Relaxed point defects in Sc5As4Te (Immm)

Each is one defect in a periodic cell, named by the atoms that it adds and removes. Nearby atoms may have rearranged, and its site needn't be the most stable one. Unless it was free, the lattice is the bulk crystal's, which may come from another functional.

One interstitial Cu atom (As32CuSc40Te8), relaxed in r2SCAN with the lattice free:
81
Lattice="-7.8475 -0.0037 19.7157 0 5.5869 19.7147 0 0.0075 -39.4315" pbc="T T T"
As -1.962 0.027 -33.573
Sc -0.011 0.024 -31.762
Te -1.962 0.009 -29.552
As -0.005 2.804 -27.606
Sc -3.924 0.008 -27.344
Sc 0 0.008 -27.344
As -1.962 0.008 -25.558
Sc -3.922 0.009 -23.631
Sc -0.001 0.009 -23.631
Sc -1.962 2.801 -21.957
As -5.884 0.012 -21.7
As -1.962 0.007 -21.683
Sc -1.962 3.019 -17.679
Cu -1.962 1.347 -15.757
Sc -0.022 5.582 -15.807
As -3.908 2.788 -15.719
As -0.016 2.788 -15.719
Sc -5.872 2.776 -13.756
Sc -1.962 2.909 -13.623
As -3.938 2.798 -11.792
Te -1.962 0.004 -9.861
Te -5.887 0.003 -9.847
Sc -5.898 2.798 -9.842
Sc -1.962 2.799 -9.833
As -3.927 2.799 -7.889
Sc -3.922 0.003 -7.633
Sc -0.002 0.003 -7.633
Sc -5.887 2.799 -5.957
Sc -1.962 2.799 -5.957
As -5.885 0.003 -5.845
As -1.962 0.004 -5.848
As -7.846 2.799 -4.027
As -3.918 2.801 -4.031
As -0.005 2.801 -4.031
Sc -3.923 0.004 -3.92
Sc -0.001 0.004 -3.92
Sc -5.873 2.803 -2.249
Sc -1.962 2.799 -2.237
As -5.887 0.008 -1.985
As -1.962 0.003 -1.993
Sc -3.918 0.012 -0.045
Sc -0.006 0.012 -0.045
Te -7.821 2.799 -0.047
Te -3.92 2.801 -0.011
Te -0.004 2.801 -0.011
Sc -3.938 5.59 -0.02
As -1.962 0.073 1.938
As -5.922 5.561 1.93
As -1.962 5.579 1.956
Sc -5.895 2.752 2.201
Sc -1.962 2.804 2.222
Sc -4.103 5.436 3.896
As -3.94 2.743 4.012
Sc -1.962 2.775 5.949
As -5.92 5.567 5.864
As -1.962 5.55 5.874
Sc -5.899 2.773 5.96
Sc -3.947 5.579 7.647
Sc -3.913 0.016 7.67
As -7.833 2.794 7.924
As -3.926 2.796 7.892
Te -5.884 -0.001 9.869
Sc -5.874 2.794 9.874
Sc -1.962 2.798 9.854
As -7.844 2.795 11.827
As -3.919 2.796 11.826
Sc -5.884 2.795 13.759
Sc -1.962 2.795 13.762
As -5.886 0 13.871
As -3.925 2.796 15.689
Sc -5.898 2.799 17.467
Te -3.95 2.796 19.669
Sc -7.833 5.586 19.696
As -5.849 5.557 21.646
Sc -5.876 2.748 21.917
Sc -7.668 5.432 23.611
Sc -3.902 5.575 23.624
As -7.831 2.739 23.728
As -5.851 5.563 25.579
Sc -7.824 5.575 27.363
As -7.845 2.792 27.608
